Relaxed structures: Sn3Al on amorphous Al2O3

The learned potential PET-MAD made the oxide and the electrode by melting and quenching. DFT then relaxed the atoms toward forces of 0.1 eV/Å.

A periodic stack of oxide and electrode (Al71O87Sn37), relaxed in r2SCAN:
195
Lattice="10.5 0 0 0 10.5 0 0 0 28.5709" pbc="T T T"
O 8.588 2.283 0.088
O 0.519 6.565 0.251
Al 1.318 2.861 0.431
O 8.772 5.66 0.385
O 6.11 6.631 0.465
O 8.548 8.217 0.492
Al 8.054 10.031 0.474
O 3.993 10.102 0.524
O 3.031 2.424 0.75
Al 4.365 1.222 0.853
O 10.385 3.837 0.989
O 1.455 9.289 1.051
Al 4.808 5.653 1.156
O 0.578 1.329 1.398
Al 7.146 7.664 1.394
O 3.18 6.183 1.469
Al 10.155 5.495 1.601
O 6.614 9.272 1.558
Al 8.894 2.209 1.855
O 8.235 0.534 1.97
O 5.473 1.234 2.227
O 7.515 3.311 2.46
O 5.505 4.953 2.569
O 0.83 6.088 2.837
Al 1.694 9.366 2.764
Al 6.628 10.457 2.839
O 7.137 6.916 2.992
Al 7.375 5.02 3.102
Al 2.508 6.363 3.05
Al 0.663 1.161 3.18
O 9.123 5.37 3.207
Al 6.179 2.452 3.272
O 2.372 0.389 3.396
O 9.899 2.405 3.36
O 0.091 9.914 3.479
O 2.457 8.031 3.691
O 3.05 5.075 4.087
O 6.974 1.149 4.222
Al 4.871 4.825 4.243
O 5.832 9.297 4.153
O 4.861 3.035 4.27
Al 10.341 6.023 4.319
Al 6.343 7.604 4.391
O 6.809 4.627 4.754
O 5.015 6.532 4.869
O 1.095 1.832 5.039
Al 10.247 2.959 5.005
O 0.14 7.582 5.142
Al 10.305 9.356 5.126
Al 2.337 0.63 5.175
O 0.508 4.602 5.255
Al 2.167 8.1 5.523
Al 2.29 4.807 5.731
Al 5.065 9.932 5.672
O 3.989 0.873 5.763
O 1.454 9.701 5.804
Al 7.569 1.183 5.874
O 8.763 2.631 5.904
O 7.323 7.656 5.852
O 8.929 10.113 5.93
Al 4.647 2.549 5.971
O 3.912 8.654 6.09
Al 7.464 3.872 6.238
O 2.575 6.518 6.249
O 3.533 3.805 6.38
O 6.343 2.496 6.516
Al 4.315 6.955 6.476
O 6.516 10.313 6.633
Al 7.779 9.088 6.814
O 7.922 5.107 7.3
Al 7.128 6.603 7.409
O 5.425 6.582 7.683
O 7.921 8.023 8.214
Sn 1.476 4.893 9.108
Sn 0.818 7.865 9.527
Sn 9.815 0.446 9.737
Sn 2.175 1.796 9.685
Sn 5.16 2.902 9.728
Sn 3.343 9.522 9.756
Al 8.404 8.353 9.938
Sn 4.153 5.781 10.329
Sn 6.631 0.129 10.463
Sn 8.194 3.032 10.692
Al 10.142 5.577 11.14
Sn 7.3 6.032 11.313
Al 5.229 8.32 11.467
Al 1.834 3.978 11.777
Sn 4.143 2.494 12.396
Sn 1.205 7.747 12.437
Sn 0.317 1.733 12.501
Sn 9.406 9.573 12.583
Sn 2.849 10.341 12.637
Sn 7.261 1.854 13.184
Sn 3.631 6.053 13.328
Al 0.46 5.193 13.861
Al 4.415 8.63 14.217
Sn 7.506 6.203 14.335
Sn 6.981 9.691 14.275
Sn 5.435 3.781 14.714
Sn 8.656 3.443 15.265
Sn 1.042 2.629 15.512
Sn 0.007 10.183 15.545
Sn 10.072 7.129 15.701
Sn 2.341 5.728 16.045
Sn 3.873 1.937 16.233
Sn 2.417 8.867 16.331
Al 5.807 7.103 16.408
Al 5.057 9.879 16.595
Sn 7.936 10.2 17.032
Sn 7.334 2.663 17.959
Sn 10.296 5.353 18.148
Al 4.157 5.901 18.241
Sn 7.191 5.683 18.435
Sn 0.915 2.24 18.541
Sn 3.529 3.302 18.831
Al 6.601 8.502 18.8
Sn 0.847 9.729 18.866
Sn 3.824 9.005 19.245
Al 1.879 6.682 19.313
Al 9.438 7.745 19.403
Sn 5.254 1.183 19.454
Al 8.167 10.145 20.069
Sn 9.15 2.24 20.157
Al 6.301 5.575 21.032
O 1.801 6.055 21.055
O 9.433 7.322 21.242
O 5.734 1.803 21.539
O 4.774 4.735 21.627
O 6.477 7.233 21.796
O 7.725 9.71 21.915
O 7.195 4.359 22.014
Al 3.257 5.561 22.003
Al 0.33 6.477 22.017
Al 8.092 7.962 22.25
Al 8.874 3.882 22.348
Al 6.491 0.44 22.421
Al 5.668 3.33 22.537
O 10.166 5.04 22.792
O 3.705 7.071 22.826
Al 5.173 8.023 22.853
O 5.081 9.854 22.977
O 0.929 7.429 23.338
O 2.624 4.841 23.505
O 7.021 1.558 23.636
O 4.108 2.273 23.672
O 8.627 7.521 23.901
Al 4.02 0.456 24.026
O 8.955 3.473 24.094
O 5.688 4.09 24.244
Al 2.349 6.603 24.296
O 5.995 7.39 24.281
O 2.378 0.291 24.408
Al 2.827 3.357 24.509
Al 10.396 4.494 24.675
Al 8.096 2.159 24.838
Al 5.505 5.738 24.85
Al 10.244 7.478 24.792
O 1.109 3.126 24.889
Al 5.292 2.482 25.245
O 0.718 5.983 25.244
O 2.616 8.162 25.222
O 0.003 9.201 25.297
Al 7.509 7.59 25.374
O 5.066 0.651 25.463
O 3.893 6.067 25.463
Al 1.713 9.641 25.469
O 9.408 1.22 25.603
O 7.581 9.388 25.74
O 3.787 3.17 26.041
O 6.884 2.406 26.061
Al 0.142 2.393 26.193
O 6.686 6.103 26.159
Al 9.202 10.034 26.18
Al 3.873 7.606 26.312
O 9.106 7.288 26.377
O 9.778 3.902 26.549
Al 6.052 10.074 26.497
O 5.139 8.646 26.716
O 1.81 9.928 27.224
O 0.924 1.818 27.598
Al 6.336 5.451 27.713
O 6.942 0.331 27.85
Al 6.923 2.213 27.848
Al 3.752 3.388 27.843
O 2.976 7.444 27.828
O 7.196 4.028 27.944
O 9.576 10.17 27.922
O 2.132 4.327 28.093
Al 9.472 7.078 28.078
O 5.169 2.231 28.187
Al 8.973 3.988 28.154
O 4.679 4.891 28.155
Al 2.8 9.115 28.443
Al 0.682 0.202 28.491
Al 2.153 6.032 28.49

A periodic stack of oxide and electrode (Al71O87Sn37), relaxed in r2SCAN:
195
Lattice="10.5 0 0 0 10.5 0 0 0 28.325" pbc="T T T"
O 9.779 1.167 0.042
O 6.986 2.664 0.303
O 2.273 2.027 0.351
O 6.689 7.735 0.53
O 2.066 10.081 0.589
Al 2.045 8.174 0.716
Al 8.116 1.401 0.847
Al 0.177 10.183 0.928
O 3.955 8.272 0.979
O 4.975 3.857 1.112
Al 6.801 4.353 1.153
O 0.151 3.377 1.252
Al 1.279 4.859 1.303
O 2.138 6.546 1.487
O 0.448 8.511 1.666
Al 2.291 1.027 1.76
O 10.234 5.616 1.97
O 6.507 5.786 2.307
Al 7.043 7.448 2.283
O 8.497 0.861 2.42
O 0.708 0.674 2.452
O 7.835 3.813 2.472
Al 9.563 4.042 2.478
Al 4.015 3.546 2.555
O 2.505 4.45 2.694
Al 10.338 7.213 2.686
Al 4.34 8.491 2.69
O 3.547 1.801 2.832
O 8.624 7.581 3.082
O 6.055 8.727 3.058
Al 2.542 6.169 3.152
Al 9.825 1.217 3.461
O 3.996 7.008 3.608
O 3.5 9.731 3.63
O 9.943 2.976 3.852
O 5.05 3.99 3.927
Al 6.904 4.75 3.886
O 1.102 6.81 3.914
Al 4.059 0.843 4.225
O 8.802 5.337 4.488
O 5.804 0.692 4.668
Al 6.28 9.46 4.729
O 6.598 6.381 4.84
Al 8.307 7.058 4.882
O 9.646 0.418 5.017
O 7.343 3.395 5.125
Al 9.094 3.773 5.23
Al 4.935 6.84 5.199
O 7.743 8.832 5.377
Al 4.19 4.006 5.535
Al 3.233 9.25 5.536
O 2.643 3.152 5.607
O 4.923 8.6 5.571
Al 0.942 6.907 5.715
O 9.834 7.673 5.673
O 3.236 0.515 5.781
Al 6.491 2.01 5.825
Al 9.376 9.361 5.923
O 4.09 5.626 6.011
O 2.073 8.169 6.054
O 0.833 5.294 6.294
O 4.932 2.618 6.402
O 10.018 2.897 6.469
Al 1.191 3.654 6.558
Al 9.38 1.239 6.72
O 7.647 1.297 6.861
Al 3.302 1.898 6.988
O 9.93 10.195 7.355
O 1.825 2.608 7.836
Sn 8.41 5.786 8.903
Sn 4.425 8.303 9.072
Sn 0.765 10.053 9.407
Sn 3.807 0.596 9.455
Sn 6.907 0.988 9.541
Sn 4.227 4.431 9.516
Al 1.959 2.673 9.646
Sn 7.514 8.622 9.625
Sn 2.382 6.66 10.141
Sn 9.683 1.718 10.34
Sn 7.008 3.847 10.544
Sn 0.049 4.53 10.751
Al 6.046 6.566 10.77
Sn 10.137 7.713 10.764
Sn 3.981 8.248 12.227
Sn 4.585 0.769 12.29
Sn 4.027 3.769 12.335
Sn 7.326 10.003 12.466
Sn 10.435 10.391 12.621
Sn 6.865 4.447 13.617
Al 6.473 7.405 13.727
Sn 9.882 4.548 13.806
Sn 9.408 7.64 14.043
Sn 2.293 0.622 14.097
Al 3.989 5.92 14.093
Sn 8.973 1.651 14.483
Sn 1.893 7.851 14.587
Sn 2.139 3.749 14.685
Sn 6.076 0.265 15.213
Al 4.604 8.393 15.451
Sn 5.155 3.075 15.558
Al 8.725 9.692 16.03
Sn 6.236 6.134 16.439
Sn 1.533 0.062 16.796
Al 3.14 5.671 16.756
Sn 9.332 4.468 17.003
Al 9.641 1.62 17.405
Al 1.108 7.67 17.413
Al 8.932 7.27 17.52
Sn 1.565 3.402 18.061
Sn 7.029 0.495 18.218
Sn 3.883 0.714 18.33
Sn 4.911 8.262 18.313
Sn 4.769 3.832 18.485
Al 9.813 9.653 18.593
Sn 7.651 3.389 19.127
Al 7.513 8.454 19.387
Sn 2.795 6.602 19.468
Al 1.852 9.34 19.559
Sn 10.319 5.295 19.818
Al 3.225 0.76 21.105
O 7.655 8.568 21.229
O 4.535 2.022 21.294
O 1.924 9.972 21.286
O 7.358 0.967 21.418
Al 8.706 2.373 21.648
O 9.801 0.923 21.743
O 9.987 3.642 21.684
O 4.57 4.618 21.771
O 2.155 2.097 21.869
Al 8.475 10.116 21.906
O 4.572 10.175 21.972
Al 5.746 1.059 22.071
Al 3.606 3.251 22.183
Al 0.563 10.361 22.303
Al 7.273 7.314 22.39
O 5.456 7.369 22.424
Al 0.964 3.273 22.476
O 9.916 9.048 22.615
O 7.201 5.519 22.697
O 2.166 4.529 22.774
Al 5.392 5.629 22.783
Al 4.539 8.771 22.986
O 8.222 2.768 23.453
O 5.948 1.607 23.702
O 8.047 10.298 23.662
Al 8.111 4.491 23.861
O 1.01 0.183 24.033
O 3.842 3.103 24.04
O 7.863 7.694 23.981
O 3.106 8.752 24.056
O 0.603 2.929 24.217
Al 3.132 4.697 24.227
Al 9.134 8.942 24.252
Al 7.609 1.325 24.49
O 4.679 5.606 24.458
O 5.479 9.145 24.463
O 9.51 5.138 24.75
Al 1.628 9.239 24.855
Al 0.354 1.447 25.099
Al 4.975 2.179 25.094
O 0.137 8.361 25.163
Al 0.434 4.305 25.29
Al 6.798 8.34 25.26
O 7.198 4.615 25.434
O 1.993 5.185 25.5
Al 4.075 9.635 25.5
O 9.209 1.051 25.594
O 3.922 0.899 25.719
O 6.518 1.342 25.995
Al 5.56 5.276 26.025
O 8.181 9.125 26.002
O 6.413 6.979 26.366
O 2.466 9.622 26.36
O 1.289 1.661 26.547
O 4.979 3.574 26.491
Al 8.679 4.854 26.503
O 10.082 3.763 26.791
Al 10.466 7.854 26.854
O 5.178 9.21 26.939
O 9.233 6.61 27.046
Al 8.904 10.475 27.021
Al 2.494 5.813 27.138
O 4.229 6.255 27.222
Al 5.965 0.283 27.298
Al 2.75 0.806 27.265
O 1.555 7.326 27.46
Al 7.628 6.877 27.667
O 10.093 9.323 27.731
Al 5.04 7.733 27.944
Al 0.674 2.725 27.974
O 1.818 4.497 28.019
O 7.487 5.144 28.004
O 4.644 1.126 28.134
Al 5.262 2.77 28.059
O 7.482 0.073 28.151

A periodic stack of oxide and electrode (Al71O87Sn37), relaxed in r2SCAN:
195
Lattice="10.5 0 0 0 10.5 0 0 0 28.7612" pbc="T T T"
O 8.819 8.751 0.193
O 6.46 0.33 0.427
O 0.907 0.854 0.413
O 6.207 7.709 0.523
O 8.617 2.124 0.582
Al 6.869 6.133 0.771
Al 7.076 9.178 0.754
Al 9.826 7.442 0.908
Al 10.142 1.664 1.277
Al 3.773 6.268 1.336
Al 2.491 1.654 1.435
O 5.344 5.288 1.426
Al 2.31 8.947 1.628
O 8.438 6.598 1.698
Al 7.466 1.179 1.833
O 0.812 7.871 1.881
O 3.526 3.007 2.09
O 2.643 0.081 2.347
O 6.376 2.444 2.282
O 2.497 5.459 2.348
O 3.614 7.866 2.287
O 0.969 2.335 2.384
Al 5.224 3.693 2.421
O 7.318 9.853 2.423
O 9.227 1.075 2.699
Al 1.35 6.574 3.128
Al 8.585 6.203 3.389
Al 2.801 3.897 3.478
O 10.321 5.79 3.562
Al 10.496 1.636 3.772
O 4.503 4.433 3.908
O 7.577 4.89 3.858
Al 7.196 9.157 4.001
Al 2.66 0.491 4.082
Al 3.926 8.018 4.127
O 8.426 7.813 4.206
O 5.789 8.137 4.318
O 2.025 7.64 4.372
O 2.985 2.181 4.498
O 0.937 0.335 4.571
O 10.035 2.961 4.746
O 3.688 9.735 4.737
O 1.794 4.703 4.754
Al 0.01 4.662 5.016
O 7.194 10.449 5.295
Al 4.692 5.08 5.514
O 4.16 6.787 5.502
O 5.704 2.618 5.596
Al 7.624 4.61 5.58
O 9.128 5.676 5.846
Al 8.934 7.463 5.886
Al 4.031 2.391 5.958
Al 5.807 7.407 6.027
Al 7.011 1.653 6.134
Al 1.549 7.732 6.098
O 10.357 8.449 6.104
O 6.261 5.6 6.164
Al 0.519 10.142 6.205
O 8.121 3.047 6.358
Al 9.857 2.6 6.602
O 3.649 4.06 6.557
Al 2.018 4.728 6.629
Al 3.732 9.887 6.557
O 7.471 8.034 6.685
O 2.058 9.322 6.743
O 10.091 0.917 6.84
O 0.496 3.907 6.786
O 3.743 1.033 6.939
O 5.182 8.939 6.915
Al 6.812 9.672 6.932
O 1.668 6.343 7.028
O 7.024 0.731 7.656
Sn 9.201 3.528 9.641
Sn 7.432 1.133 9.807
Sn 4.315 6.738 9.886
Sn 3.277 0.562 10.039
Sn 6.832 5.248 9.982
Sn 0.247 6.05 9.981
Sn 2.554 4.326 10.112
Sn 8.361 7.777 10.131
Sn 10.037 10.184 10.152
Sn 1.964 8.418 10.342
Al 0.96 2.058 10.374
Sn 5.13 2.892 10.369
Sn 5.699 9.324 10.359
Al 9.294 3.757 12.431
Sn 5.209 6.451 12.806
Sn 1.324 4.875 13.045
Al 9.375 8.984 13.001
Sn 2.909 0.978 13.093
Sn 8.267 6.313 13.136
Sn 6.724 10.068 13.139
Sn 10.342 1.223 13.218
Sn 6.899 2.546 13.307
Sn 1.431 7.861 13.346
Sn 4.093 3.732 13.365
Al 4.046 8.926 13.662
Sn 8.502 9.591 15.758
Al 5.685 9.253 15.908
Sn 1.625 1.031 16.025
Sn 9.365 5.305 16
Sn 6.453 6.341 16.031
Sn 4.659 1.433 16.09
Sn 9.098 2.001 16.083
Sn 3.491 7.366 16.123
Al 6.743 3.459 16.239
Al 4.212 4.546 16.202
Sn 1.501 4.006 16.616
Al 9.821 7.712 17.339
Al 10.388 10.476 17.99
Al 6.128 0.099 18.369
Sn 1.887 8.128 18.526
Sn 5.339 7.464 18.811
Sn 3.411 0.094 18.902
Al 1.776 2.196 18.935
Sn 7.893 5.708 18.936
Sn 6.953 2.774 19.001
Sn 4.003 3.88 19.116
Sn 8.114 8.976 19.183
Sn 0.498 4.624 19.423
Al 9.664 1.948 19.499
Al 3.044 6.247 20.11
O 9.46 1.261 21.177
Al 8.696 10.108 21.567
O 3.172 6.663 21.902
O 10.386 9.374 21.893
Al 8.242 2.3 21.984
O 2.749 9.915 22.105
O 4.875 1.511 22.22
O 7.029 3.587 22.188
O 6.83 6.159 22.307
O 5.379 8.927 22.252
O 7.441 0.718 22.378
O 1.436 1.802 22.39
O 3.686 3.695 22.549
O 9.638 6.22 22.522
Al 3.605 8.433 22.519
Al 1.145 10.442 22.507
Al 3.191 1.869 22.652
Al 5.427 3.18 22.689
O 9.379 3.498 22.703
Al 8.166 5.077 22.712
O 8.164 8.693 22.702
Al 5.827 0.108 22.772
Al 6.661 7.777 22.794
Al 9.768 7.948 22.774
Al 2.95 5.278 23.096
Al 0.53 3.183 23.185
O 1.244 4.835 23.455
O 3.467 8.031 24.171
O 0.857 10.269 24.248
Al 10.329 5.863 24.276
O 0.133 7.667 24.329
O 3.2 1.468 24.394
O 5.615 0.109 24.503
O 5.604 3.019 24.455
O 8.444 5.428 24.521
O 3.914 5.475 24.585
O 6.314 7.653 24.564
O 0.605 2.583 24.84
Al 4.62 7.109 25.124
Al 1.69 1.013 25.21
Al 4.768 1.581 25.291
Al 1.09 8.777 25.428
Al 4.945 4.312 25.502
Al 7.322 6.442 25.45
O 0.194 5.31 26.005
Al 5.784 9.635 26.031
O 5.883 5.659 26.066
O 2.281 9.958 26.243
O 4.038 3.069 26.332
Al 0.433 3.463 26.39
O 1.868 7.406 26.446
O 4.658 8.27 26.543
O 8.525 7.01 26.641
O 7.365 9.493 26.671
O 5.001 0.583 26.769
O 10.435 9.411 26.84
O 1.464 1.727 26.888
Al 8.811 8.749 27.141
O 9.365 3.626 27.209
Al 9.282 5.501 27.34
Al 3.12 8.235 27.404
Al 2.826 2.75 27.495
O 1.773 4.168 27.54
Al 1.546 5.991 27.5
Al 1.287 10.416 27.695
O 6.328 2.787 27.849
Al 7.91 3.289 28.209
Al 5.401 1.399 28.263
O 7.816 5.082 28.444
O 10.491 6.309 28.444
O 3.051 6.615 28.491
O 3.576 1.727 28.718
O 2.388 9.26 28.67

A periodic stack of oxide and electrode (Al71O87Sn37), relaxed in r2SCAN:
195
Lattice="10.5 0 0 0 10.5 0 0 0 28.1366" pbc="T T T"
O 9.047 5.654 0.055
O 8.382 0.173 0.296
O 8.218 2.762 0.514
Al 5.045 4.965 0.53
O 5.477 3.192 0.74
Al 7.796 6.851 0.682
O 6.027 6.364 0.784
O 3.325 5.124 1.015
O 4.735 0.544 1.128
O 3.889 8.341 1.126
Al 2.233 7.453 1.265
Al 3.079 10.011 1.304
Al 0.9 1.935 1.431
O 0.78 6.233 1.354
Al 7.029 3.001 1.723
O 7.154 8.369 1.662
O 1.735 3.353 1.919
Al 8.662 0.541 1.956
O 2.312 0.978 2.015
Al 5.445 7.874 1.951
O 1.599 9.004 2.007
O 8.528 6.5 2.356
O 7.128 1.32 2.545
O 10.011 1.622 2.488
Al 2.273 4.957 2.538
O 9.367 9.58 2.623
Al 5.52 0.584 2.717
O 6.806 4.284 2.822
Al 10.205 6.123 2.791
O 2.694 6.697 2.888
Al 8.357 8.202 2.995
Al 2.892 2.35 3.138
O 5.378 9.398 3.141
O 5.313 6.827 3.467
Al 0.552 9.076 3.5
O 3.454 4.031 3.579
O 4.475 1.597 3.716
O 0.72 5.016 3.709
Al 6.573 5.605 3.901
O 10.051 7.57 3.896
Al 10.483 1.553 4.182
O 1.649 2.056 4.391
Al 3.494 7.18 4.375
O 7.609 8.239 4.643
O 0.115 10.368 4.683
O 1.972 8.434 4.844
Al 5.984 8.998 4.774
O 8.037 5.638 5.061
O 9.166 2.147 5.201
Al 4.039 4.412 5.207
O 6.227 0.208 5.298
O 5.692 4.955 5.378
Al 1.164 5.082 5.425
Al 4.867 1.559 5.517
O 2.889 5.774 5.455
O 4.466 8.344 5.452
Al 8.997 7.169 5.558
Al 7.619 1.272 5.805
O 6.465 2.577 5.895
O 3.365 0.54 6.044
Al 7.243 4.236 6.039
Al 2.137 2.022 6.134
O 3.736 2.927 6.077
O 0.149 6.302 6.141
Al 3.137 9.314 6.126
O 1.021 3.611 6.364
Al 0.994 7.826 6.353
Al 10.07 10.338 6.42
O 9.905 8.591 6.452
O 0.629 1.23 6.865
Al 10.001 2.768 6.87
O 8.539 0.449 7.014
O 8.571 3.827 7.152
O 2.173 8.563 7.364
Sn 7.278 7.183 8.371
Sn 5.366 10.062 8.851
Sn 8.242 4.359 9.373
Sn 8.265 0.421 9.468
Sn 2.466 0.45 9.591
Sn 5.933 2.572 9.589
Sn 4.993 6.028 9.879
Sn 2.392 7.663 9.86
Sn 10.428 2.541 9.988
Sn 3.062 3.436 9.981
Al 9.575 7.143 10.134
Al 0.943 5.255 10.18
Al 0.111 9.608 10.168
Al 7.121 8.455 10.78
Sn 4.419 9.332 11.589
Sn 6.879 2.69 12.404
Sn 2.905 1.427 12.522
Sn 6.165 6.164 12.675
Sn 7.781 10.417 12.708
Sn 9.217 6.087 12.855
Sn 0.254 10.481 12.941
Sn 2.055 7.036 12.968
Sn 9.773 3.049 13.123
Sn 2.128 4.078 13.431
Sn 5.204 0.404 14.322
Sn 5.014 3.923 14.259
Al 0.045 8.003 14.533
Sn 4.477 7.748 14.614
Sn 7.632 8.153 14.617
Sn 2.312 10.466 15.502
Sn 8.137 2.805 15.897
Sn 9.524 0.026 16.18
Sn 1.768 2.878 16.372
Al 5.219 5.285 16.59
Al 6.51 0.65 16.746
Sn 8.198 5.717 16.718
Al 0.378 7.424 17.061
Al 7.468 8.536 17.378
Al 4.155 7.693 17.469
Al 3.924 1.27 17.561
Sn 2.391 5.502 17.793
Sn 9.91 2.845 18.412
Sn 5.991 3.053 18.445
Sn 2.159 9.601 18.358
Al 10.027 5.61 18.802
Sn 9.603 9.473 18.944
Sn 6.195 6.292 19.02
Sn 5.628 9.712 19.088
Sn 2.333 2.751 19.311
Al 7.864 1.273 19.661
O 9.795 6.085 20.534
Al 10.15 7.813 21.059
O 0.354 0.605 21.225
O 8.091 1.767 21.476
O 1.339 8.235 21.595
O 3.263 0.157 21.678
Al 1.597 10.035 21.68
Al 9.493 4.899 21.85
Al 9.805 1.662 22.016
O 7.747 4.457 21.995
O 5.244 2.872 22.082
O 10.414 3.358 22.071
Al 3.859 1.697 22.213
O 9.067 8.334 22.253
Al 6.994 2.904 22.361
O 1.07 5.73 22.494
O 6.419 7.274 22.477
O 2.876 3.132 22.67
Al 1.403 4.023 22.825
Al 2.245 7.097 22.796
O 3.643 5.78 22.926
O 3.71 8.222 23.009
Al 4.389 4.167 23.114
Al 7.616 8.479 23.141
Al 7.441 5.911 23.265
O 9.221 5.682 23.426
Al 4.925 6.96 23.434
O 1.661 10.196 23.5
Al 3.433 9.852 23.625
O 9.657 1.074 23.748
O 5.936 5.073 23.724
O 7.129 10.005 23.706
O 4.332 0.896 23.807
O 6.929 2.199 24.095
Al 8 0.789 24.385
Al 0.212 5.986 24.353
O 0.966 4.313 24.5
O 1.43 7.331 24.506
Al 0.583 0.446 24.619
O 7.676 7.361 24.552
O 4.544 3.51 24.828
Al 5.28 1.927 24.858
O 5.107 6.847 25.267
O 3.379 9.261 25.379
O 1.235 1.846 25.54
Al 5.355 5.035 25.537
Al 0.531 3.447 25.922
Al 1.814 8.404 25.925
O 10.016 5.915 25.993
Al 6.709 7.376 26.011
O 8.281 0.552 26.114
O 0.828 9.922 26.058
O 9.309 3.238 26.321
O 6.982 5.364 26.292
O 5.097 1.158 26.483
Al 8.644 4.907 26.644
O 6.008 9.132 26.648
Al 4.444 9.921 26.6
Al 1.674 0.883 27.002
O 4.377 4.76 27.017
Al 7.663 9.659 27.204
O 1.206 4.466 27.251
O 7.963 7.889 27.295
Al 8.945 1.724 27.45
O 1.614 7.427 27.465
O 2.946 10.274 27.647
O 2.94 2.377 27.66
Al 2.833 4.147 27.728
Al 0.321 6.064 27.668
O 0.286 1.483 27.986
Al 4.584 1.856 28.073

A periodic stack of oxide and electrode (Al71O87Sn37), relaxed in r2SCAN:
195
Lattice="10.5 0 0 0 10.5 0 0 0 27.6233" pbc="T T T"
O 7.803 8.531 0.127
Al 10.163 3.466 0.418
O 2.191 6.079 0.49
O 7.188 5.8 0.677
Al 0.543 6.509 0.681
O 1.452 3.338 1.03
O 4.552 1.825 1.151
O 9.354 2.03 1.208
O 4.371 4.721 1.164
O 6.776 3.312 1.337
O 10.131 5.084 1.317
O 6.97 0.331 1.431
O 2.706 9.734 1.37
Al 5.191 0.022 1.464
Al 10.225 0.492 1.581
Al 7.677 1.88 1.753
Al 7.535 9.127 1.798
Al 3.091 5.697 1.921
Al 5.109 3.289 1.974
O 0.563 7.811 1.953
O 5.759 8.754 1.964
O 1.121 1.174 2.34
Al 7.236 6.022 2.431
O 9.242 9.728 2.392
Al 2.095 8.499 2.464
O 3.362 7.323 2.667
O 8.052 7.584 2.682
Al 1.617 3.033 2.772
Al 2.718 0.519 2.851
O 4.479 0.155 3.14
Al 9.828 4.855 3.052
O 8.11 4.708 3.229
Al 4.999 7.777 3.235
Al 9.7 8.015 3.191
O 2.367 4.805 3.286
O 5.733 6.173 3.328
O 7.7 1.969 3.47
O 2.944 2.176 3.557
O 0.095 3.403 3.649
O 5.56 3.549 3.657
O 10.12 6.332 3.824
O 1.895 9.656 3.832
Al 7.346 3.54 4.35
Al 5.118 4.937 4.743
O 5.114 8.649 4.758
Al 5.158 10.423 4.782
O 9.925 0.716 4.918
Al 8.171 1.098 4.928
O 10.178 8.458 4.902
Al 2.58 5.305 5.103
Al 0.62 9.909 5.089
Al 10.352 2.482 5.19
O 6.737 0.306 5.345
Al 3.069 2.347 5.325
O 4.039 6.333 5.256
O 8.62 2.784 5.545
O 3.71 3.959 5.536
Al 10.296 6.726 5.546
O 6.657 4.676 5.58
O 3.856 0.771 5.753
O 1.424 2.458 5.843
O 1.287 5.99 5.95
Al 4.784 7.659 6.238
O 8.955 6.282 6.507
O 1.357 10.101 6.67
Al 7.335 5.794 6.774
O 6.129 6.964 7.041
Al 3.123 10.275 7.094
O 3.866 8.755 7.186
Al 0.571 10.435 8.291
Sn 6.225 0.887 8.795
Sn 10.451 2.569 8.83
Sn 7.578 3.723 8.809
Sn 8.508 9.22 8.815
Sn 4.509 4.484 9.033
Sn 3.076 1.656 9.182
Sn 1.482 5.019 9.218
Sn 9.327 6.393 9.316
Sn 1.491 8.314 9.762
Sn 4.362 7.377 10.242
Al 6.561 8.995 10.925
Sn 6.934 5.269 11.271
Sn 4.658 0.587 11.44
Sn 0.291 1.815 11.639
Sn 7.674 2.199 11.577
Sn 9.523 9.358 11.68
Sn 4.424 3.609 11.997
Sn 1.487 4.534 12.217
Sn 2.022 9.877 12.313
Sn 9.65 6.438 12.693
Sn 3.903 6.769 13.263
Sn 6.63 8.534 13.688
Al 8.036 4.423 13.924
Al 9.945 2.607 14.291
Sn 5.128 1.465 14.471
Sn 8.091 0.6 14.568
Sn 5.41 4.641 14.721
Sn 0.191 8.726 14.913
Sn 3.992 9.21 15.025
Sn 1.699 1.012 15.06
Sn 1.496 4.385 15.204
Al 8.305 6.89 15.207
Al 2.178 6.984 15.716
Al 3.567 2.96 16.38
Al 8.642 4.426 16.522
Al 8.667 9.24 16.971
Sn 5.63 8.871 17.444
Sn 7.882 1.569 17.502
Al 0.178 2.628 17.453
Sn 5.878 4.387 17.76
Al 2.243 0.948 17.984
Sn 3.62 6.242 18.047
Sn 7.739 6.85 18.104
Sn 0.602 7.96 18.117
Sn 4.988 1.382 18.323
Sn 10.28 5.16 18.665
Al 2.337 3.707 18.766
Sn 10.186 0.231 18.947
Al 3.246 8.991 18.897
O 2.631 3.982 20.547
O 3.89 8.868 20.576
Al 2.885 5.787 20.727
O 7.26 5.142 20.994
Al 8.908 4.552 21.059
O 7.032 10.266 21.058
Al 5.5 9.349 21.189
O 6.484 7.83 21.252
O 9.655 8.488 21.257
O 8.367 2.733 21.374
O 1.883 7.109 21.458
O 0.104 3.772 21.594
Al 8.016 8.797 21.587
Al 6.102 6.139 21.722
Al 7.343 1.362 21.871
O 0.846 1.477 21.856
Al 1.806 3.145 21.899
O 4.28 6 21.858
Al 0.175 7.374 22.087
Al 3.245 8.305 22.205
Al 9.8 2.195 22.32
O 9.709 5.886 22.262
O 5.87 1.708 22.667
O 8.789 0.749 22.848
O 2.113 9.508 22.797
O 4.778 9.532 22.775
O 2.915 2.05 22.916
Al 1.766 0.682 23.084
O 2 4.675 23.084
Al 0.194 4.754 23.263
O 7.847 8.713 23.36
O 6.396 6.089 23.536
Al 4.522 2.293 23.551
Al 3.488 5.498 23.671
O 10.238 3.068 23.844
O 4.746 4.035 23.806
O 3.229 7.438 23.802
O 0.417 7.641 23.924
Al 6.87 7.611 24.305
Al 5.37 10.168 24.328
Al 8.604 10.181 24.284
Al 1.674 8.82 24.414
Al 6.314 4.551 24.486
O 1.022 0.13 24.637
O 7.678 3.399 24.588
O 6.971 0.223 24.782
O 10.042 5.318 24.897
O 4.522 1.148 24.972
O 5.486 8.476 25.008
Al 9.695 7.061 25.221
Al 9.463 3.649 25.313
Al 7.464 1.788 25.407
O 9.369 9.006 25.366
O 9.129 1.202 25.525
O 3.547 5.765 25.458
O 7.811 6.92 25.627
Al 4.017 7.527 25.585
O 2.682 8.768 25.967
Al 0.322 0.928 26.104
O 5.993 4.777 26.219
O 0.458 2.837 26.434
O 6.46 2.267 26.716
O 3.703 3.265 26.656
Al 4.776 1.715 26.819
O 2.08 0.99 26.89
Al 4.326 5.102 26.919
O 8.778 3.874 26.957
O 10.259 7.314 26.962
O 4.996 6.987 27.058
Al 9.395 8.89 27.086
Al 2.135 2.73 27.16
Al 6.797 7.105 27.159
Al 2.947 9.997 27.25
O 4.655 10.412 27.316
Al 7.101 4.107 27.428
O 10.346 10.308 27.549
